Relaxed structures from a DFT study of C on Ga's site at the As core of the 90° Shockley partial in GaAs (F-43m)

They can include metastable forms and reference structures, such as a clean host or a free molecule. Learned potentials proposed many of the starting structures, and made any amorphous part.

The defect in the dipole's cell (As288CGa287, charge +1), relaxed in r2SCAN:
576
Lattice="19.6274 -19.6999 0.0151 21.968 19.6999 -0.0305 0 0 16.0337" pbc="T T T"
As 20.432 -16.826 0.01
Ga 22.724 -15.999 0.009
As 15.687 -13.526 0.01
As 22.624 -13.54 0.007
Ga 18.01 -12.704 0.01
As 10.985 -10.252 0.022
As 17.982 -10.242 0.006
Ga 20.303 -9.426 0.003
As 20.348 -6.965 0
As 27.197 -7.003 0.003
Ga 8.598 -6.117 0.017
As 8.505 -3.661 0.017
Ga 3.807 -2.87 0.015
Ga 18.207 -2.864 -0.001
As 18.532 -0.419 0.001
Ga 1.101 0.413 0.021
As 35.451 2.831 0.004
As 21.137 2.876 -0.003
As 14.356 3.004 -0.009
Ga 23.465 3.711 -0.003
Ga 37.765 3.716 -0.012
Ga 16.638 3.753 0
As 30.603 6.095 0.032
As 16.708 6.188 0.006
As 23.581 6.163 -0.001
Ga 19.001 6.992 -0.001
Ga 25.915 6.965 0.003
Ga 32.942 6.958 0
As 12.133 9.409 -0.009
As 19.021 9.439 0.003
As 25.95 9.427 -0.001
Ga 14.43 10.197 0.027
Ga 21.319 10.264 -0.006
Ga 28.275 10.257 0.012
As 21.277 12.719 -0.01
As 28.248 12.721 -0.005
Ga 16.688 13.464 -0.011
Ga 23.583 13.539 -0.012
As 23.467 15.995 -0.022
Ga 18.844 16.801 -0.02
Ga 31.803 -2.968 0.122
As 3.442 -0.419 0.078
Ga 7.906 0.393 0.058
Ga 30.592 3.608 0.082
As 14.406 12.637 0.072
Ga 13.887 0.621 0.268
As 32.411 -0.607 0.717
Ga 11.643 0.607 1.303
As 34.704 -0.61 1.734
Ga 12.185 -6.048 1.943
As 12.249 -3.566 1.851
Ga 28.443 -2.911 1.921
As 10.969 2.929 1.895
Ga 8.703 7.006 1.944
As 16.983 -16.815 2.012
Ga 19.29 -15.985 2.016
As 19.173 -13.532 2.012
As 26.045 -13.506 1.987
Ga 14.48 -12.738 2.016
Ga 21.479 -12.716 2.009
As 14.475 -10.256 2.008
As 21.442 -10.26 2.006
As 28.303 -10.258 1.988
Ga 30.598 -9.475 1.979
Ga 9.821 -9.389 2.03
Ga 16.812 -9.427 2.012
Ga 23.742 -9.436 2.008
As 16.856 -6.958 2.015
As 23.772 -6.982 2.004
As 30.577 -7.026 1.967
As 9.834 -6.897 2.016
Ga 26.072 -6.182 2.005
Ga 19.195 -6.146 2.006
As 5.022 -3.673 2.028
As 19.351 -3.687 2
As 26.166 -3.724 2.001
Ga 35.047 -3.036 1.979
Ga 21.702 -2.856 1.974
Ga 14.694 -2.805 1.978
As 28.792 -0.474 1.964
As 21.968 -0.405 1.983
Ga 17.498 0.416 2.032
Ga 24.306 0.438 1.952
Ga 39.262 0.431 1.967
As 4.237 2.87 1.999
As 17.714 2.873 2.006
As 24.637 2.875 1.988
Ga 27.019 3.638 1.988
Ga 34.165 3.582 2.009
Ga 20.015 3.702 2.006
Ga 6.492 3.75 1.959
Ga 13.209 3.82 1.971
As 27.097 6.114 1.994
As 34.107 6.079 1.996
As 13.268 6.241 2.005
As 20.125 6.157 2.005
Ga 29.439 6.939 2.041
Ga 15.572 6.984 2.012
Ga 22.433 6.988 2.004
As 15.578 9.42 2.029
As 22.47 9.445 2.002
As 29.467 9.426 2.015
Ga 17.868 10.241 2.009
Ga 24.788 10.264 2.002
As 17.826 12.689 2.007
As 24.761 12.726 1.997
Ga 20.112 13.523 1.996
Ga 27.08 13.565 2.003
As 19.994 15.976 1.984
Ga 22.278 16.813 1.982
As 21.948 19.27 1.983
Ga 32.872 -6.288 2.098
Ga 7.345 -2.795 2.065
As 15.21 -0.393 2.061
Ga 4.644 0.419 2.065
As 31.713 2.778 2.143
As 32.767 -3.854 2.175
As 7.028 -0.341 2.203
Ga 31.035 0.412 2.461
As 11.756 -0.36 3.633
As 29.444 -3.906 3.942
Ga 11.2 -2.751 3.914
As 38.062 -0.43 3.91
Ga 27.64 0.402 3.92
Ga 35.684 0.42 3.88
Ga 9.857 3.8 3.923
As 9.844 6.234 3.941
As 20.439 -16.826 4.018
Ga 22.732 -15.999 4.021
As 15.679 -13.541 4.015
As 22.618 -13.547 4.014
Ga 18.004 -12.717 4.014
Ga 24.909 -12.727 4.007
As 10.988 -10.259 4.027
As 17.975 -10.258 4.012
As 24.864 -10.279 4.007
Ga 27.156 -9.483 3.997
Ga 13.312 -9.383 4.005
Ga 20.294 -9.441 4.01
As 20.334 -6.983 4.008
As 27.159 -7.048 4.004
As 13.334 -6.895 3.982
Ga 29.46 -6.32 4
Ga 22.644 -6.156 4.006
Ga 15.693 -6.105 4.017
Ga 8.678 -6.003 4.028
As 36.19 -3.764 4.011
As 22.771 -3.699 4
As 15.8 -3.639 4.024
As 8.703 -3.495 4.032
Ga 3.779 -2.882 4.02
Ga 25.075 -2.87 4.003
Ga 18.188 -2.847 4.006
As 3.437 -0.426 4.017
As 25.343 -0.421 3.978
Ga 1.119 0.417 3.993
Ga 14.053 0.401 4.049
Ga 20.868 0.422 4.024
As 28.154 2.82 4.029
As 14.282 2.877 3.961
As 21.156 2.872 4.003
As 35.416 2.861 3.998
As 7.573 2.998 3.988
Ga 16.577 3.686 4.004
Ga 23.485 3.706 3.999
Ga 37.757 3.702 3.978
As 16.678 6.141 4.015
As 23.597 6.164 4.001
Ga 32.946 6.949 4.01
Ga 12.127 7.036 3.996
Ga 18.977 6.963 4.009
Ga 25.932 6.972 3.999
As 19.006 9.416 4.01
As 25.975 9.444 4
As 12.112 9.472 3.995
Ga 14.425 10.205 4.031
Ga 21.305 10.25 4.007
Ga 28.305 10.295 4.012
As 21.265 12.705 4.002
As 28.31 12.78 4
Ga 16.673 13.487 4.012
Ga 23.571 13.525 3.999
As 23.447 15.981 3.989
Ga 18.817 16.815 3.968
As 18.525 -0.403 4.074
Ga 30.573 3.616 4.139
As 30.601 6.098 4.076
As 14.402 12.639 4.067
Ga 31.65 -3.038 4.224
Ga 8.068 0.607 4.288
As 31.151 -0.636 4.771
Ga 10.308 0.598 5.327
As 28.853 -0.627 5.77
As 34.769 -0.478 5.928
Ga 39.242 0.418 5.927
As 10.939 2.925 5.905
As 16.958 -16.826 6.016
Ga 19.273 -15.998 6.02
As 19.161 -13.542 6.022
As 26.043 -13.507 6.024
Ga 14.514 -12.698 6.02
Ga 21.47 -12.727 6.02
As 21.431 -10.27 6.017
As 28.305 -10.261 6.001
As 14.49 -10.232 6.006
Ga 30.6 -9.472 6.028
Ga 9.823 -9.392 6.032
Ga 16.822 -9.421 6.015
Ga 23.731 -9.449 6.009
As 16.862 -6.962 6.009
As 23.755 -6.998 6.011
As 30.591 -7.039 6.035
As 9.835 -6.902 6.029
Ga 19.195 -6.152 6.012
Ga 26.056 -6.21 6.008
Ga 12.184 -6.05 6.008
As 26.131 -3.764 6.007
As 4.998 -3.704 6.015
As 19.329 -3.696 6.008
As 12.243 -3.564 6.005
Ga 28.422 -3.028 5.978
Ga 21.658 -2.861 6.008
Ga 35.059 -2.942 6.016
Ga 7.306 -2.814 6.014
As 21.987 -0.416 6.018
Ga 24.299 0.442 6
As 4.233 2.873 6.013
As 17.697 2.865 6.012
As 24.621 2.883 6.011
Ga 13.224 3.729 5.97
Ga 20.013 3.687 6.005
Ga 26.977 3.693 6.007
Ga 34.239 3.695 6.041
Ga 6.498 3.751 6.018
As 20.123 6.146 6.01
As 13.244 6.187 5.991
As 27.083 6.151 6.018
As 34.158 6.156 6.013
Ga 8.705 6.999 5.962
Ga 15.546 6.968 6.016
Ga 22.435 6.975 6.006
As 15.56 9.413 6.035
As 22.469 9.432 6.007
As 29.462 9.445 6.026
Ga 17.857 10.226 6.011
Ga 24.789 10.242 6.008
As 17.821 12.674 6.008
As 24.753 12.704 6
Ga 20.104 13.53 6
Ga 27.068 13.541 5.998
As 19.974 15.987 5.984
Ga 22.267 16.82 5.987
As 21.965 19.282 5.963
Ga 32.887 -6.286 6.089
Ga 14.661 -2.78 6.056
As 6.748 -0.404 6.094
Ga 4.466 0.409 6.054
Ga 17.325 0.42 6.072
Ga 29.426 6.968 6.055
As 32.842 -3.852 6.161
As 14.934 -0.328 6.197
As 31.911 2.827 6.158
Ga 32.548 0.45 6.46
As 10.198 -0.389 7.636
Ga 10.821 -2.775 7.911
As 25.502 -0.422 7.938
Ga 27.888 0.413 7.895
Ga 35.925 0.392 7.884
Ga 9.872 3.77 7.925
As 20.43 -16.828 8.026
Ga 22.723 -16.001 8.026
As 15.682 -13.53 8.028
As 22.623 -13.542 8.023
Ga 18.005 -12.709 8.028
Ga 24.905 -12.685 8.016
As 10.986 -10.252 8.04
As 17.973 -10.248 8.025
As 24.877 -10.24 8.014
Ga 13.321 -9.413 8.016
Ga 20.293 -9.435 8.022
Ga 27.178 -9.443 8.003
As 20.33 -6.975 8.023
As 27.201 -6.993 8.012
As 13.364 -6.94 7.992
Ga 22.644 -6.154 8.017
Ga 29.496 -6.191 8.038
Ga 8.599 -6.118 8.034
Ga 15.715 -6.136 8.019
As 36.19 -3.79 8.016
As 8.507 -3.661 8.033
As 15.852 -3.68 8.017
As 22.776 -3.693 8.017
Ga 3.804 -2.87 8.028
Ga 18.216 -2.867 8.027
Ga 25.087 -2.86 7.999
As 18.536 -0.421 8.019
As 38.217 -0.437 7.966
Ga 1.099 0.412 8.037
Ga 20.851 0.423 8.001
As 28.189 2.845 7.991
As 35.445 2.827 8.023
As 7.629 2.878 7.999
As 21.143 2.87 8.015
As 14.356 3.007 8.002
Ga 23.472 3.709 8.013
Ga 37.759 3.713 8.005
Ga 16.638 3.754 8.013
As 9.838 6.206 7.961
As 16.706 6.19 8.018
As 23.584 6.16 8.018
Ga 12.127 7.002 7.999
Ga 19 6.993 8.013
Ga 25.92 6.954 8.032
Ga 32.943 6.959 8.02
As 12.113 9.444 8.019
As 19.018 9.44 8.015
As 25.953 9.419 8.022
Ga 14.418 10.211 8.044
Ga 21.317 10.264 8.009
Ga 28.276 10.256 8.031
As 21.274 12.719 8.003
As 28.249 12.72 8.012
Ga 16.674 13.469 8.01
Ga 23.581 13.537 8.002
As 23.463 15.994 7.99
Ga 18.823 16.797 8
As 29.547 -3.738 8.072
As 3.441 -0.419 8.093
Ga 7.906 0.395 8.074
Ga 30.591 3.609 8.115
As 30.607 6.096 8.056
As 14.387 12.653 8.087
Ga 31.855 -3.007 8.226
Ga 13.887 0.622 8.282
As 32.417 -0.625 8.744
Ga 11.642 0.608 9.318
As 34.708 -0.609 9.761
As 12.249 -3.567 9.868
Ga 24.314 0.434 9.938
As 10.969 2.93 9.91
As 16.984 -16.815 10.028
Ga 19.29 -15.985 10.031
As 19.173 -13.533 10.029
As 26.046 -13.506 10.005
Ga 14.478 -12.742 10.034
Ga 21.479 -12.716 10.025
As 14.474 -10.259 10.028
As 21.442 -10.26 10.023
As 28.303 -10.257 10.003
Ga 30.595 -9.466 10.042
Ga 9.82 -9.39 10.048
Ga 16.81 -9.429 10.033
Ga 23.742 -9.438 10.021
As 16.855 -6.96 10.038
As 23.77 -6.984 10.02
As 9.833 -6.898 10.034
Ga 26.07 -6.183 10.008
Ga 19.194 -6.147 10.033
Ga 12.184 -6.049 9.96
As 5.021 -3.673 10.041
As 19.348 -3.688 10.047
As 26.168 -3.727 10.005
Ga 35.064 -3.027 10.045
Ga 21.697 -2.856 10.04
Ga 14.694 -2.805 9.995
As 28.778 -0.487 9.966
As 21.972 -0.406 10.004
Ga 17.499 0.415 10.047
Ga 39.267 0.431 9.988
As 4.237 2.87 10.015
As 17.713 2.873 10.019
As 24.637 2.871 10.01
Ga 27.023 3.619 10.044
Ga 34.16 3.573 10.03
Ga 20.015 3.702 10.018
Ga 6.492 3.75 9.976
Ga 13.209 3.822 9.982
As 27.1 6.1 10.036
As 34.104 6.072 10.014
As 13.267 6.243 10.013
As 20.125 6.156 10.018
Ga 8.704 7.007 9.961
Ga 15.572 6.985 10.024
Ga 22.433 6.988 10.02
As 15.577 9.421 10.038
As 22.47 9.445 10.017
As 29.466 9.424 10.034
Ga 17.867 10.24 10.022
Ga 24.788 10.264 10.019
As 17.826 12.689 10.02
As 24.76 12.726 10.011
Ga 20.113 13.523 10.011
Ga 27.079 13.566 10.018
As 19.995 15.976 9.995
Ga 22.278 16.813 9.994
As 21.951 19.27 10.002
As 30.572 -7.013 10.067
Ga 32.878 -6.3 10.139
Ga 28.449 -2.924 10.105
Ga 7.345 -2.795 10.079
As 15.21 -0.393 10.075
Ga 4.644 0.419 10.081
Ga 29.439 6.936 10.064
As 7.028 -0.342 10.218
As 31.708 2.748 10.173
As 32.792 -3.87 10.273
Ga 31.013 0.37 10.488
As 11.755 -0.361 11.648
Ga 11.196 -2.751 11.929
As 38.068 -0.428 11.932
Ga 27.632 0.305 11.948
Ga 35.688 0.421 11.897
Ga 9.857 3.796 11.939
As 20.44 -16.825 12.034
Ga 22.733 -15.998 12.038
As 15.684 -13.538 12.033
As 22.619 -13.545 12.03
Ga 18.008 -12.712 12.032
Ga 24.909 -12.728 12.025
As 10.985 -10.264 12.045
As 17.983 -10.253 12.031
As 24.864 -10.277 12.023
Ga 27.159 -9.5 12.015
Ga 13.31 -9.385 12.023
Ga 20.303 -9.434 12.029
As 27.15 -7.061 12.012
As 20.349 -6.975 12.031
As 13.332 -6.896 12
Ga 15.69 -6.105 12.037
Ga 22.664 -6.146 12.028
Ga 8.676 -6.003 12.044
As 36.229 -3.769 12.043
As 15.793 -3.638 12.046
As 8.701 -3.495 12.047
Ga 3.781 -2.881 12.034
Ga 25.175 -2.856 12.031
Ga 18.178 -2.845 12.035
As 3.439 -0.426 12.034
As 25.32 -0.413 11.989
Ga 1.123 0.419 12.011
Ga 20.866 0.428 12.039
As 14.282 2.874 11.971
As 21.15 2.876 12.02
As 35.424 2.862 12.015
As 7.573 2.995 12.005
Ga 16.576 3.685 12.017
Ga 23.479 3.706 12.013
Ga 37.764 3.705 11.995
As 16.678 6.14 12.027
As 9.845 6.229 11.957
As 23.595 6.164 12.018
Ga 32.944 6.943 12.028
Ga 12.134 7.014 12.015
Ga 18.977 6.962 12.022
Ga 25.929 6.975 12.023
As 12.128 9.445 12.021
As 19.008 9.414 12.022
As 25.973 9.446 12.019
Ga 21.306 10.25 12.021
Ga 28.303 10.297 12.028
As 21.268 12.705 12.015
As 28.308 12.781 12.016
Ga 16.689 13.48 12.034
Ga 23.572 13.527 12.012
As 23.45 15.982 12.002
Ga 18.846 16.82 11.992
Ga 29.426 -6.304 12.103
As 22.845 -3.694 12.055
As 18.523 -0.401 12.091
Ga 14.052 0.399 12.062
As 28.168 2.744 12.091
As 30.598 6.087 12.095
Ga 14.439 10.189 12.053
As 14.422 12.62 12.09
Ga 30.574 3.6 12.163
As 29.345 -3.829 12.285
Ga 31.648 -3.058 12.31
Ga 8.067 0.604 12.305
As 31.095 -0.694 12.835
Ga 10.307 0.596 13.343
As 28.775 -0.948 13.817
As 34.748 -0.48 13.934
Ga 39.248 0.423 13.945
As 10.939 2.921 13.922
As 16.966 -16.819 14.033
Ga 19.281 -15.989 14.037
As 19.173 -13.53 14.038
As 26.043 -13.51 14.042
Ga 14.516 -12.697 14.037
Ga 21.484 -12.708 14.036
As 28.308 -10.271 14.018
As 14.493 -10.23 14.023
As 21.458 -10.243 14.034
Ga 30.611 -9.513 14.047
Ga 9.821 -9.394 14.048
Ga 16.825 -9.418 14.032
Ga 23.766 -9.41 14.026
As 16.867 -6.958 14.026
As 9.832 -6.903 14.046
As 23.82 -6.935 14.028
Ga 26.152 -6.154 14.023
Ga 12.18 -6.051 14.024
Ga 19.201 -6.147 14.029
As 4.997 -3.703 14.031
As 19.342 -3.692 14.025
As 12.236 -3.564 14.022
As 26.49 -3.639 14.011
C 28.487 -3.017 13.971
Ga 21.677 -2.859 14.025
Ga 35.091 -2.938 14.032
Ga 7.306 -2.814 14.03
As 21.979 -0.411 14.035
Ga 24.284 0.451 14.016
As 4.233 2.873 14.03
As 17.692 2.868 14.028
As 24.613 2.886 14.028
Ga 6.498 3.748 14.035
Ga 13.228 3.714 13.986
Ga 20.007 3.691 14.022
Ga 26.975 3.678 14.026
As 20.12 6.149 14.026
As 27.083 6.14 14.033
As 13.253 6.166 14.007
As 34.16 6.156 14.03
Ga 8.708 6.988 13.979
Ga 15.552 6.956 14.033
Ga 22.431 6.976 14.022
As 22.467 9.433 14.023
As 29.459 9.444 14.041
Ga 17.867 10.219 14.028
Ga 24.785 10.25 14.022
As 17.837 12.666 14.026
As 24.751 12.71 14.016
Ga 20.115 13.528 14.018
Ga 27.067 13.543 14.014
As 19.996 15.987 14.004
Ga 22.282 16.822 14.005
As 21.97 19.283 13.981
As 30.619 -7.081 14.056
Ga 32.912 -6.309 14.111
Ga 14.65 -2.778 14.073
As 6.747 -0.405 14.111
Ga 4.467 0.409 14.072
Ga 17.322 0.424 14.088
Ga 34.249 3.696 14.056
Ga 29.423 6.967 14.069
As 15.573 9.399 14.054
As 32.89 -3.877 14.188
As 14.931 -0.327 14.213
As 31.922 2.826 14.167
Ga 32.522 0.446 14.483
As 10.198 -0.389 15.654
As 29.426 -3.657 15.761
Ga 10.818 -2.775 15.93
Ga 27.851 0.345 15.939
Ga 35.914 0.393 15.89
Ga 9.872 3.765 15.942
Ga 24.905 -12.684 16.031
As 24.878 -10.237 16.033
Ga 27.18 -9.457 16.02
Ga 13.32 -9.413 16.031
As 13.363 -6.94 16.007
Ga 29.47 -6.175 15.979
Ga 15.713 -6.135 16.033
Ga 22.667 -6.143 16.028
As 36.221 -3.793 16.022
As 15.846 -3.679 16.028
As 22.858 -3.686 15.992
Ga 25.2 -2.846 15.995
As 25.475 -0.407 15.967
As 38.211 -0.435 15.977
Ga 20.846 0.43 16.019
As 28.199 2.793 15.976
As 7.628 2.875 16.016
As 9.84 6.2 15.979
Ga 12.136 6.975 16.013
